Relaxed structures from a DFT study of these cases:
- MoO2Cl2 adsorbed on amorphous InGaZnO4 with 6.9 OH per nm²
- the reaction MoO2Cl2 → MoO2Cl* + Cl* on amorphous InGaZnO4 with 6.9 OH per nm²
- the reaction O-H* + MoO2Cl2 → O-MoOCl2(OH)* on amorphous InGaZnO4 with 6.9 OH per nm²

They can include metastable forms and reference structures, such as a clean host or a free molecule. Learned potentials proposed many of the starting structures, and made any amorphous part.

A slab (Cl2Ga12H14In12MoO57Zn12), relaxed in r2SCAN+rVV10 with the first 49 atoms held:
110
Lattice="10.829 0 0 0.3179 10.7511 0 0 0 30" pbc="T T F"
H 6.159 1.301 6.038
H 9.985 6.903 6
O 6.706 1.677 6.732
H 1.832 8.44 6.737
O 10.09 6.826 6.95
O 8.868 9.608 7.05
H 6.772 5.285 7.134
O 2.513 8.651 7.381
H 3.297 10.146 7.561
Zn 3.717 7.121 7.902
Zn 6.086 3.032 8.03
O 6.423 4.947 7.963
O 2.601 5.678 8.016
In 7.698 0.346 8.124
Zn 0.766 6.134 8.088
Ga 9.493 8.29 8.071
O 3.888 10.652 8.162
O 5.386 7.717 8.442
O 4.489 2.702 9.114
O 0.259 7.92 9.051
O 1.716 3.176 9.243
Zn 1.709 9.127 9.236
Ga 4.83 9.322 9.173
O 7.258 2.042 9.269
In 2.622 1.39 9.402
H 9.552 5.044 9.396
O 10.501 5.272 9.447
O 8.415 7.617 9.45
O 6.345 10.305 9.376
In 3.377 4.463 9.578
In 6.727 6.307 9.645
O 9.246 10.39 9.787
O 0.994 0.127 9.881
O 3.435 8.628 10.243
In 5.629 1.426 10.6
O 8.09 4.944 10.619
O 4.987 5.459 10.582
Ga 10.218 0.599 10.681
O 9.913 2.411 10.734
Zn 8.079 2.971 10.749
In 10.23 7.105 10.838
In 7.68 9.351 10.783
In 0.573 3.853 10.89
O 3.678 0.929 11.12
O 2.184 5.177 11.183
Zn 4.381 7.154 11.381
O 6.286 7.765 11.385
O 6.467 2.804 11.964
Zn 2.419 8.978 11.968
O 0.561 8.511 11.876
O 6.602 0.078 11.983
O 1.524 2.347 12.116
O 10.388 5.544 12.208
Zn 5.647 4.543 12.267
Ga 8.672 4.979 12.437
O 8.763 8.325 12.448
O 9.959 0.345 12.52
Ga 2.885 1.182 12.863
O 3.305 7.314 12.905
Ga 7.115 7.553 13.046
Ga 10.289 9.341 13.088
O 8.921 3.323 13.208
O 7.172 5.724 13.247
In 2.314 5.433 13.293
O 3.036 10.105 13.327
In 10.757 2.172 13.472
In 6.519 1.228 13.628
O 4.276 4.592 13.656
O 4.447 1.646 13.856
O 5.977 8.447 14.161
Zn 4.041 8.588 14.207
O 1.654 1.369 14.468
O 1.002 4.063 14.55
O 1.23 6.633 14.733
Ga 4.731 3.221 14.765
O 10.758 9.655 14.837
O 6.606 2.929 14.989
Ga 8.407 3.35 15.013
H 6.467 5.822 15.067
O 7.279 0.01 15.209
H 1.783 7.299 15.194
Zn 1.825 10.36 15.215
O 9.678 2.048 15.406
O 8.431 7.945 15.542
O 9.158 4.886 15.637
Ga 7.002 9.078 15.553
O 2.774 8.747 15.721
Zn 9.136 0.275 15.772
Ga 0.239 5.362 15.761
O 6.609 5.913 16.032
In 1.593 2.597 16.122
O 4.002 6.373 16.064
O 3.693 3.081 16.295
Zn 10.334 8.429 16.274
Ga 8.504 6.375 16.543
H 3.123 8.709 16.618
O 10.354 6.68 16.945
O 5.844 8.525 16.913
O 1.396 0.723 17.032
H 3.964 3.659 17.033
O 1.024 4.311 17.186
Mo 5.14 6.364 17.309
O 9.991 10.054 17.379
H 0.606 0.505 17.544
H 5.731 9.064 17.702
O 4.905 4.848 18.037
H 0.633 4.409 18.059
H 9.405 9.953 18.134
Cl 7.559 6.486 18.611
Cl 4.113 7.605 18.998

A slab (Cl2Ga12H14In12MoO57Zn12), relaxed in r2SCAN+rVV10 with the first 49 atoms held:
110
Lattice="10.829 0 0 0.3179 10.7511 0 0 0 30" pbc="T T F"
H 6.159 1.301 6.038
H 9.985 6.903 6
O 6.706 1.677 6.732
H 1.832 8.44 6.737
O 10.09 6.826 6.95
O 8.868 9.608 7.05
H 6.772 5.285 7.134
O 2.513 8.651 7.381
H 3.297 10.146 7.561
Zn 3.717 7.121 7.902
Zn 6.086 3.032 8.03
O 6.423 4.947 7.963
O 2.601 5.678 8.016
In 7.698 0.346 8.124
Zn 0.766 6.134 8.088
Ga 9.493 8.29 8.071
O 3.888 10.652 8.162
O 5.386 7.717 8.442
O 4.489 2.702 9.114
O 0.259 7.92 9.051
O 1.716 3.176 9.243
Zn 1.709 9.127 9.236
Ga 4.83 9.322 9.173
O 7.258 2.042 9.269
In 2.622 1.39 9.402
H 9.552 5.044 9.396
O 10.501 5.272 9.447
O 8.415 7.617 9.45
O 6.345 10.305 9.376
In 3.377 4.463 9.578
In 6.727 6.307 9.645
O 9.246 10.39 9.787
O 0.994 0.127 9.881
O 3.435 8.628 10.243
In 5.629 1.426 10.6
O 8.09 4.944 10.619
O 4.987 5.459 10.582
Ga 10.218 0.599 10.681
O 9.913 2.411 10.734
Zn 8.079 2.971 10.749
In 10.23 7.105 10.838
In 7.68 9.351 10.783
In 0.573 3.853 10.89
O 3.678 0.929 11.12
O 2.184 5.177 11.183
Zn 4.381 7.154 11.381
O 6.286 7.765 11.385
O 6.467 2.804 11.964
Zn 2.419 8.978 11.968
O 0.556 8.518 11.881
O 6.561 0.068 11.964
O 1.545 2.366 12.141
O 10.399 5.534 12.199
Zn 5.672 4.558 12.266
Ga 8.676 4.988 12.422
O 8.761 8.323 12.446
O 9.972 0.336 12.524
Ga 2.905 1.198 12.887
O 3.296 7.313 12.906
Ga 7.113 7.569 13.08
Ga 10.27 9.334 13.105
O 8.951 3.342 13.221
O 7.188 5.733 13.21
In 2.329 5.418 13.255
O 3.056 10.11 13.322
In 10.755 2.141 13.459
In 6.488 1.21 13.615
O 4.302 4.649 13.669
O 4.432 1.731 13.913
O 5.967 8.459 14.201
Zn 4.06 8.612 14.179
O 1.61 1.295 14.484
O 0.996 4.02 14.513
O 1.093 6.578 14.609
Ga 4.823 3.324 14.828
O 10.728 9.548 14.877
O 6.65 2.849 15.01
Ga 8.419 3.336 15.008
H 5.756 5.802 15.029
O 7.791 10.68 14.954
H 1.584 7.27 15.095
Zn 1.802 10.259 15.227
O 9.724 2.091 15.444
O 8.239 7.725 15.452
Ga 10.949 5.278 15.612
Ga 6.999 9.161 15.585
O 9.069 4.966 15.652
O 2.81 8.641 15.71
Zn 9.199 0.316 15.818
O 6.029 5.515 15.912
In 1.609 2.574 16.09
Zn 9.949 8.34 16.234
O 3.654 3.27 16.297
Ga 7.705 6.138 16.257
H 3.259 8.677 16.563
H 3.746 4.046 16.871
O 1.311 0.701 16.966
O 10.871 6.795 16.966
O 6.106 9.308 17.134
O 0.792 4.242 17.169
O 9.55 9.881 17.347
H 6.183 8.518 17.682
H 1.146 0.468 17.884
H 0.137 4.063 17.857
Cl 3.357 6.171 17.935
H 8.769 9.838 17.909
Cl 7.888 6.414 18.405
Mo 1.181 6.705 18.436
O 1.254 8.267 19.06
O 0.554 5.707 19.644

A slab (Cl2Ga12H14In12MoO57Zn12), relaxed in r2SCAN+rVV10 with the first 49 atoms held:
110
Lattice="10.829 0 0 0.3179 10.7511 0 0 0 30" pbc="T T F"
H 6.159 1.301 6.038
H 9.985 6.903 6
O 6.706 1.677 6.732
H 1.832 8.44 6.737
O 10.09 6.826 6.95
O 8.868 9.608 7.05
H 6.772 5.285 7.134
O 2.513 8.651 7.381
H 3.297 10.146 7.561
Zn 3.717 7.121 7.902
Zn 6.086 3.032 8.03
O 6.423 4.947 7.963
O 2.601 5.678 8.016
In 7.698 0.346 8.124
Zn 0.766 6.134 8.088
Ga 9.493 8.29 8.071
O 3.888 10.652 8.162
O 5.386 7.717 8.442
O 4.489 2.702 9.114
O 0.259 7.92 9.051
O 1.716 3.176 9.243
Zn 1.709 9.127 9.236
Ga 4.83 9.322 9.173
O 7.258 2.042 9.269
In 2.622 1.39 9.402
H 9.552 5.044 9.396
O 10.501 5.272 9.447
O 8.415 7.617 9.45
O 6.345 10.305 9.376
In 3.377 4.463 9.578
In 6.727 6.307 9.645
O 9.246 10.39 9.787
O 0.994 0.127 9.881
O 3.435 8.628 10.243
In 5.629 1.426 10.6
O 8.09 4.944 10.619
O 4.987 5.459 10.582
Ga 10.218 0.599 10.681
O 9.913 2.411 10.734
Zn 8.079 2.971 10.749
In 10.23 7.105 10.838
In 7.68 9.351 10.783
In 0.573 3.853 10.89
O 3.678 0.929 11.12
O 2.184 5.177 11.183
Zn 4.381 7.154 11.381
O 6.286 7.765 11.385
O 6.467 2.804 11.964
Zn 2.419 8.978 11.968
O 0.564 8.507 11.879
O 6.601 0.085 11.969
O 1.535 2.363 12.128
O 10.399 5.541 12.211
Zn 5.668 4.567 12.282
Ga 8.675 4.985 12.43
O 8.764 8.325 12.442
O 9.963 0.349 12.521
Ga 2.893 1.191 12.868
O 3.302 7.312 12.903
Ga 7.112 7.549 13.085
Ga 10.276 9.343 13.074
O 8.919 3.325 13.214
O 7.179 5.722 13.21
In 2.296 5.425 13.272
O 3.045 10.106 13.329
In 10.753 2.178 13.461
In 6.512 1.237 13.61
O 4.23 4.562 13.615
O 4.438 1.646 13.896
O 6.003 8.565 14.146
Zn 4.085 8.592 14.166
O 1.637 1.34 14.464
O 0.947 4.049 14.553
Ga 4.732 3.25 14.77
O 1.292 6.581 14.791
O 10.788 9.634 14.821
O 6.593 2.916 15.004
Ga 8.386 3.339 15.008
O 7.39 0.031 15.116
H 1.829 7.297 15.206
Zn 1.883 10.3 15.187
O 9.714 2.089 15.434
O 8.369 7.862 15.414
Ga 7.054 9.139 15.545
O 9.086 4.882 15.671
O 2.829 8.653 15.683
Zn 9.208 0.303 15.76
Ga 0.223 5.343 15.769
In 1.538 2.564 16.109
Cl 5.655 6.035 16.129
Zn 10.326 8.414 16.218
O 3.646 3.159 16.292
Ga 8.509 6.398 16.511
H 3.157 8.526 16.588
H 3.77 3.892 16.908
O 10.335 6.687 16.938
O 1.408 0.674 17.008
O 1.004 4.289 17.193
O 6.265 8.915 17.197
O 9.911 9.995 17.353
H 5.8 9.688 17.535
H 0.675 0.439 17.59
H 9.236 9.905 18.032
H 0.63 4.382 18.072
O 7.585 6.49 18.115
O 3.944 7.761 18.076
Mo 5.432 6.983 18.337
H 8.131 6.821 18.838
O 4.996 5.531 19.061
Cl 6.251 8.138 20.175

A slab (Cl2Ga12H14In12MoO57Zn12), relaxed in r2SCAN+rVV10 with the first 49 atoms held:
110
Lattice="10.829 0 0 0.3179 10.7511 0 0 0 30" pbc="T T F"
H 6.159 1.301 6.038
H 9.985 6.903 6
O 6.706 1.677 6.732
H 1.832 8.44 6.737
O 10.09 6.826 6.95
O 8.868 9.608 7.05
H 6.772 5.285 7.134
O 2.513 8.651 7.381
H 3.297 10.146 7.561
Zn 3.717 7.121 7.902
Zn 6.086 3.032 8.03
O 6.423 4.947 7.963
O 2.601 5.678 8.016
In 7.698 0.346 8.124
Zn 0.766 6.134 8.088
Ga 9.493 8.29 8.071
O 3.888 10.652 8.162
O 5.386 7.717 8.442
O 4.489 2.702 9.114
O 0.259 7.92 9.051
O 1.716 3.176 9.243
Zn 1.709 9.127 9.236
Ga 4.83 9.322 9.173
O 7.258 2.042 9.269
In 2.622 1.39 9.402
H 9.552 5.044 9.396
O 10.501 5.272 9.447
O 8.415 7.617 9.45
O 6.345 10.305 9.376
In 3.377 4.463 9.578
In 6.727 6.307 9.645
O 9.246 10.39 9.787
O 0.994 0.127 9.881
O 3.435 8.628 10.243
In 5.629 1.426 10.6
O 8.09 4.944 10.619
O 4.987 5.459 10.582
Ga 10.218 0.599 10.681
O 9.913 2.411 10.734
Zn 8.079 2.971 10.749
In 10.23 7.105 10.838
In 7.68 9.351 10.783
In 0.573 3.853 10.89
O 3.678 0.929 11.12
O 2.184 5.177 11.183
Zn 4.381 7.154 11.381
O 6.286 7.765 11.385
O 6.467 2.804 11.964
Zn 2.419 8.978 11.968
O 0.58 8.484 11.89
O 6.679 0.141 11.957
O 1.536 2.399 12.199
O 10.398 5.539 12.215
Zn 5.689 4.588 12.277
Ga 8.661 5.002 12.428
O 8.798 8.329 12.399
O 10.034 0.328 12.547
Ga 2.905 1.267 12.845
O 3.284 7.348 12.901
Ga 10.293 9.305 13.105
O 8.908 3.34 13.211
O 7.151 5.734 13.189
Ga 7.16 7.591 13.174
In 2.277 5.429 13.256
O 2.936 10.197 13.25
In 10.738 2.187 13.523
In 6.555 1.265 13.616
O 4.207 4.546 13.577
O 5.952 8.827 13.924
O 4.433 1.602 13.951
Zn 4.085 8.662 14.07
O 0.916 4.108 14.542
O 1.618 1.411 14.63
O 1.267 6.693 14.72
Ga 4.714 3.256 14.753
O 10.836 9.554 14.872
Zn 1.796 10.29 14.874
O 6.576 2.975 14.99
Ga 8.378 3.398 15.009
O 8.004 7.812 15.062
O 7.365 0.07 15.198
H 1.992 6.982 15.3
O 9.64 2.093 15.426
Ga 6.869 9.22 15.466
O 9.078 4.981 15.615
H 4.1 10.632 15.602
Ga 0.162 5.458 15.691
O 3.621 9.798 15.74
Zn 9.19 0.279 15.852
Cl 4.107 6.797 16
In 1.505 2.739 16.195
O 3.642 3.31 16.282
Ga 8.51 6.604 16.324
H 3.699 4.161 16.738
Zn 10.963 8.624 16.721
O 10.27 6.886 16.789
O 5.894 8.871 17.039
O 1.064 4.602 17.141
H 6.361 8.062 17.421
O 2.085 8.52 17.427
O 10.185 10.215 17.46
O 0.984 1.397 17.644
O 7.231 6.712 17.617
Mo 3.82 8.66 17.61
H 10.559 0.112 17.732
H 0.666 4.688 18.012
H 1.748 1.113 18.159
H 7.514 6.478 18.504
Cl 4.059 10.716 18.634
O 4.217 7.665 18.9

A slab (Cl2Ga12H14In12MoO57Zn12), relaxed in r2SCAN+rVV10 with the first 49 atoms held:
110
Lattice="10.829 0 0 0.3179 10.7511 0 0 0 30" pbc="T T F"
H 6.159 1.301 6.038
H 9.985 6.903 6
O 6.706 1.677 6.732
H 1.832 8.44 6.737
O 10.09 6.826 6.95
O 8.868 9.608 7.05
H 6.772 5.285 7.134
O 2.513 8.651 7.381
H 3.297 10.146 7.561
Zn 3.717 7.121 7.902
Zn 6.086 3.032 8.03
O 6.423 4.947 7.963
O 2.601 5.678 8.016
In 7.698 0.346 8.124
Zn 0.766 6.134 8.088
Ga 9.493 8.29 8.071
O 3.888 10.652 8.162
O 5.386 7.717 8.442
O 4.489 2.702 9.114
O 0.259 7.92 9.051
O 1.716 3.176 9.243
Zn 1.709 9.127 9.236
Ga 4.83 9.322 9.173
O 7.258 2.042 9.269
In 2.622 1.39 9.402
H 9.552 5.044 9.396
O 10.501 5.272 9.447
O 8.415 7.617 9.45
O 6.345 10.305 9.376
In 3.377 4.463 9.578
In 6.727 6.307 9.645
O 9.246 10.39 9.787
O 0.994 0.127 9.881
O 3.435 8.628 10.243
In 5.629 1.426 10.6
O 8.09 4.944 10.619
O 4.987 5.459 10.582
Ga 10.218 0.599 10.681
O 9.913 2.411 10.734
Zn 8.079 2.971 10.749
In 10.23 7.105 10.838
In 7.68 9.351 10.783
In 0.573 3.853 10.89
O 3.678 0.929 11.12
O 2.184 5.177 11.183
Zn 4.381 7.154 11.381
O 6.286 7.765 11.385
O 6.467 2.804 11.964
Zn 2.419 8.978 11.968
O 0.584 8.464 11.938
O 6.601 0.098 11.956
O 1.552 2.368 12.16
O 10.387 5.516 12.206
Zn 5.67 4.59 12.298
O 8.796 8.319 12.346
Ga 8.659 4.974 12.44
O 10.028 0.313 12.541
Ga 2.916 1.236 12.85
O 3.3 7.333 12.907
Ga 10.25 9.293 13.107
O 8.868 3.268 13.182
O 7.146 5.711 13.184
Ga 7.17 7.565 13.172
In 2.305 5.432 13.268
O 3.015 10.157 13.293
In 10.738 2.195 13.435
In 6.536 1.314 13.559
O 4.241 4.594 13.663
O 4.436 1.661 13.894
Zn 4.088 8.629 14.13
O 5.948 8.666 14.123
O 0.926 4.106 14.483
O 1.591 1.35 14.575
Ga 4.701 3.25 14.798
O 1.34 6.609 14.792
O 7.52 0.096 14.928
O 8.222 7.827 14.924
O 10.772 9.591 14.889
Zn 1.821 10.244 14.903
O 6.575 2.954 15.032
Ga 8.377 3.368 14.999
H 1.854 7.329 15.211
O 9.772 2.171 15.438
O 9.099 4.973 15.424
Ga 7.126 9.242 15.419
Zn 9.273 0.362 15.668
Ga 10.974 5.44 15.672
O 2.842 8.75 15.669
In 1.349 2.685 16.107
Ga 8.404 6.504 16.208
O 3.544 3.162 16.282
Zn 10.683 8.574 16.599
H 3.097 8.749 16.596
O 10.162 6.806 16.77
H 3.705 3.841 16.948
O 0.874 4.434 17.159
O 6.969 6.184 17.218
O 6.908 9.184 17.229
O 1.05 0.996 17.387
O 9.696 10.17 17.396
H 1.916 0.648 17.633
H 6.661 7.015 17.603
H 6.429 9.932 17.597
H 8.808 9.906 17.702
H 0.308 4.395 17.939
Cl 1.353 8.966 18.443
Cl 9.48 2.288 18.772
Mo 10.615 0.298 19.131
O 9.836 10.233 20.111
O 1.031 0.73 20.173

A slab (Cl2Ga12H14In12MoO57Zn12), relaxed in r2SCAN+rVV10 with the first 49 atoms held:
110
Lattice="10.829 0 0 0.3179 10.7511 0 0 0 30" pbc="T T F"
H 6.159 1.301 6.038
H 9.985 6.903 6
O 6.706 1.677 6.732
H 1.832 8.44 6.737
O 10.09 6.826 6.95
O 8.868 9.608 7.05
H 6.772 5.285 7.134
O 2.513 8.651 7.381
H 3.297 10.146 7.561
Zn 3.717 7.121 7.902
Zn 6.086 3.032 8.03
O 6.423 4.947 7.963
O 2.601 5.678 8.016
In 7.698 0.346 8.124
Zn 0.766 6.134 8.088
Ga 9.493 8.29 8.071
O 3.888 10.652 8.162
O 5.386 7.717 8.442
O 4.489 2.702 9.114
O 0.259 7.92 9.051
O 1.716 3.176 9.243
Zn 1.709 9.127 9.236
Ga 4.83 9.322 9.173
O 7.258 2.042 9.269
In 2.622 1.39 9.402
H 9.552 5.044 9.396
O 10.501 5.272 9.447
O 8.415 7.617 9.45
O 6.345 10.305 9.376
In 3.377 4.463 9.578
In 6.727 6.307 9.645
O 9.246 10.39 9.787
O 0.994 0.127 9.881
O 3.435 8.628 10.243
In 5.629 1.426 10.6
O 8.09 4.944 10.619
O 4.987 5.459 10.582
Ga 10.218 0.599 10.681
O 9.913 2.411 10.734
Zn 8.079 2.971 10.749
In 10.23 7.105 10.838
In 7.68 9.351 10.783
In 0.573 3.853 10.89
O 3.678 0.929 11.12
O 2.184 5.177 11.183
Zn 4.381 7.154 11.381
O 6.286 7.765 11.385
O 6.467 2.804 11.964
Zn 2.419 8.978 11.968
O 0.564 8.515 11.873
O 6.585 0.078 11.971
O 1.531 2.363 12.142
O 10.399 5.535 12.211
Zn 5.673 4.577 12.289
Ga 8.678 4.972 12.433
O 8.771 8.323 12.423
O 9.951 0.358 12.516
Ga 2.893 1.2 12.865
O 3.29 7.318 12.895
Ga 7.13 7.533 13.093
Ga 10.269 9.353 13.058
O 8.915 3.318 13.237
O 7.181 5.707 13.207
In 2.297 5.425 13.272
O 3.043 10.116 13.325
In 10.739 2.172 13.472
In 6.523 1.254 13.6
O 4.249 4.603 13.647
O 4.433 1.665 13.895
Zn 4.087 8.598 14.149
O 5.986 8.505 14.157
O 1.612 1.331 14.484
O 0.945 4.045 14.546
Ga 4.747 3.263 14.771
O 1.294 6.574 14.79
O 10.807 9.653 14.801
O 6.595 2.909 15.012
Ga 8.389 3.341 15.04
O 7.424 0.026 15.058
H 1.842 7.271 15.217
Zn 1.899 10.289 15.163
O 8.363 7.852 15.308
O 9.709 2.07 15.456
Ga 7.066 9.149 15.497
O 9.09 4.878 15.702
O 2.847 8.66 15.683
Zn 9.211 0.289 15.813
Ga 0.195 5.33 15.763
In 1.552 2.582 16.101
Zn 10.32 8.352 16.074
O 3.654 3.204 16.296
Ga 8.443 6.431 16.521
H 3.226 8.55 16.568
Cl 6.203 5.835 16.729
H 3.739 3.978 16.866
O 10.317 6.683 16.888
O 1.306 0.703 17.038
O 6.107 9.126 17.082
O 1 4.287 17.197
O 9.545 9.774 17.323
H 6.095 9.997 17.494
H 1.791 0.504 17.845
H 10.16 10.086 17.996
H 0.566 4.343 18.053
H 8.524 8.335 18.111
O 8.039 7.482 18.176
Cl 3.828 7.573 18.489
Mo 6.149 7.625 18.855
O 6.323 8.986 19.829
O 6.211 6.315 19.904

A slab (Ga12H14In12O55Zn12), relaxed in r2SCAN+rVV10 with the first 49 atoms held:
105
Lattice="10.829 0 0 0.3179 10.7511 0 0 0 30" pbc="T T F"
H 6.159 1.301 6.038
H 9.985 6.903 6
O 6.706 1.677 6.732
H 1.831 8.44 6.737
O 10.09 6.826 6.95
O 8.868 9.608 7.05
H 6.772 5.285 7.134
O 2.513 8.651 7.381
H 3.297 10.146 7.561
Zn 3.717 7.121 7.902
Zn 6.086 3.032 8.03
O 6.423 4.947 7.963
O 2.601 5.678 8.016
In 7.698 0.346 8.124
Zn 0.766 6.134 8.088
Ga 9.493 8.29 8.071
O 3.888 10.652 8.162
O 5.386 7.717 8.442
O 4.489 2.702 9.114
O 0.259 7.92 9.051
O 1.716 3.176 9.243
Zn 1.709 9.127 9.236
Ga 4.83 9.322 9.173
O 7.258 2.042 9.269
In 2.622 1.39 9.402
H 9.552 5.044 9.396
O 10.501 5.272 9.447
O 6.345 10.305 9.376
O 8.415 7.617 9.45
In 3.377 4.463 9.578
In 6.727 6.307 9.645
O 9.246 10.389 9.787
O 0.994 0.127 9.881
O 3.435 8.629 10.243
In 5.629 1.426 10.6
O 8.09 4.944 10.619
O 4.987 5.459 10.582
Ga 10.218 0.599 10.681
O 9.913 2.411 10.734
Zn 8.079 2.971 10.749
In 10.23 7.105 10.838
In 7.68 9.351 10.783
In 0.573 3.853 10.89
O 3.678 0.929 11.12
O 2.184 5.177 11.183
Zn 4.381 7.154 11.381
O 6.287 7.765 11.385
O 6.467 2.804 11.964
Zn 2.419 8.977 11.968
O 0.566 8.504 11.88
O 6.586 0.078 11.97
O 1.539 2.36 12.116
O 10.4 5.537 12.213
Zn 5.674 4.577 12.291
Ga 8.679 4.977 12.436
O 8.77 8.32 12.437
O 9.963 0.344 12.521
Ga 2.893 1.192 12.863
O 3.296 7.317 12.902
Ga 7.123 7.545 13.085
Ga 10.279 9.337 13.08
O 8.906 3.297 13.194
O 7.184 5.716 13.214
In 2.301 5.43 13.278
O 3.045 10.109 13.325
In 10.753 2.178 13.442
In 6.533 1.259 13.596
O 4.258 4.607 13.658
O 4.445 1.65 13.883
Zn 4.098 8.611 14.147
O 6 8.49 14.176
O 1.632 1.339 14.452
O 0.958 4.066 14.527
Ga 4.73 3.242 14.762
O 1.324 6.588 14.833
O 10.812 9.621 14.823
O 6.596 2.935 15.015
Ga 8.397 3.348 14.999
O 7.425 0.037 15.059
Zn 1.893 10.296 15.181
H 1.859 7.276 15.284
O 9.737 2.106 15.438
O 8.367 7.918 15.435
O 9.109 4.925 15.55
Ga 7.021 9.178 15.558
Zn 9.226 0.305 15.726
Ga 0.196 5.355 15.748
O 2.913 8.688 15.732
In 1.497 2.565 16.09
Zn 10.27 8.414 16.224
O 3.619 3.179 16.273
Ga 8.459 6.386 16.488
H 3.389 8.762 16.566
H 3.7 3.939 16.861
O 10.283 6.675 16.94
O 1.416 0.677 17.009
O 6.045 9.081 17.087
O 0.962 4.285 17.185
O 9.954 10.034 17.344
H 0.642 0.427 17.532
O 7.053 6.099 17.547
H 5.925 9.933 17.515
H 6.579 6.932 17.675
H 0.488 4.333 18.02
H 9.298 9.96 18.041

A slab (Cl2Ga12H14In12MoO57Zn12), relaxed in r2SCAN+rVV10 with the first 49 atoms held:
110
Lattice="10.829 0 0 0.3179 10.7511 0 0 0 30" pbc="T T F"
H 6.159 1.301 6.038
H 9.985 6.903 6
O 6.706 1.677 6.732
H 1.832 8.44 6.737
O 10.09 6.826 6.95
O 8.868 9.608 7.05
H 6.772 5.285 7.134
O 2.513 8.651 7.381
H 3.297 10.146 7.561
Zn 3.717 7.121 7.902
Zn 6.086 3.032 8.03
O 6.423 4.947 7.963
O 2.601 5.678 8.016
In 7.698 0.346 8.124
Zn 0.766 6.134 8.088
Ga 9.493 8.29 8.071
O 3.888 10.652 8.162
O 5.386 7.717 8.442
O 4.489 2.702 9.114
O 0.259 7.92 9.051
O 1.716 3.176 9.243
Zn 1.709 9.127 9.236
Ga 4.83 9.322 9.173
O 7.258 2.042 9.269
In 2.622 1.39 9.402
H 9.552 5.044 9.396
O 10.501 5.272 9.447
O 8.415 7.617 9.45
O 6.345 10.305 9.376
In 3.377 4.463 9.578
In 6.727 6.307 9.645
O 9.246 10.39 9.787
O 0.994 0.127 9.881
O 3.435 8.628 10.243
In 5.629 1.426 10.6
O 8.09 4.944 10.619
O 4.987 5.459 10.582
Ga 10.218 0.599 10.681
O 9.913 2.411 10.734
Zn 8.079 2.971 10.749
In 10.23 7.105 10.838
In 7.68 9.351 10.783
In 0.573 3.853 10.89
O 3.678 0.929 11.12
O 2.184 5.177 11.183
Zn 4.381 7.154 11.381
O 6.286 7.765 11.385
O 6.467 2.804 11.964
Zn 2.419 8.978 11.968
O 0.565 8.504 11.88
O 6.593 0.079 11.975
O 1.535 2.363 12.129
O 10.404 5.542 12.212
Zn 5.669 4.569 12.286
Ga 8.683 4.979 12.426
O 8.763 8.326 12.443
O 9.965 0.346 12.523
Ga 2.895 1.195 12.871
O 3.296 7.313 12.901
Ga 7.112 7.536 13.075
Ga 10.282 9.34 13.079
O 8.924 3.32 13.21
O 7.188 5.715 13.201
In 2.295 5.425 13.279
O 3.046 10.108 13.328
In 10.757 2.175 13.465
In 6.505 1.243 13.607
O 4.24 4.587 13.628
O 4.436 1.668 13.893
O 5.995 8.542 14.148
Zn 4.075 8.595 14.162
O 1.645 1.341 14.469
O 0.95 4.055 14.555
Ga 4.747 3.27 14.775
O 1.309 6.573 14.823
O 10.801 9.625 14.827
O 6.6 2.906 14.997
Ga 8.389 3.332 15.005
O 7.391 0.038 15.119
H 1.839 7.292 15.238
Zn 1.892 10.304 15.206
O 9.715 2.079 15.427
O 8.407 7.89 15.404
Ga 7.075 9.142 15.495
O 9.099 4.861 15.676
O 2.857 8.664 15.707
Zn 9.223 0.293 15.755
Ga 0.205 5.339 15.782
In 1.555 2.576 16.106
Cl 6.041 5.948 16.242
Zn 10.303 8.393 16.214
O 3.651 3.196 16.289
Ga 8.416 6.372 16.473
H 3.227 8.564 16.6
H 3.823 3.879 16.949
O 10.287 6.668 16.936
O 1.407 0.689 17.015
O 0.976 4.273 17.22
O 6.284 8.86 17.173
O 9.921 9.993 17.354
H 0.658 0.459 17.578
H 0.464 4.269 18.033
H 9.252 9.941 18.041
O 4.016 7.891 18.172
O 7.792 6.771 18.25
Mo 5.891 7.622 18.415
H 3.428 7.295 18.65
H 8.469 7.006 18.896
Cl 5.241 5.552 19.408
O 6.321 8.378 19.843
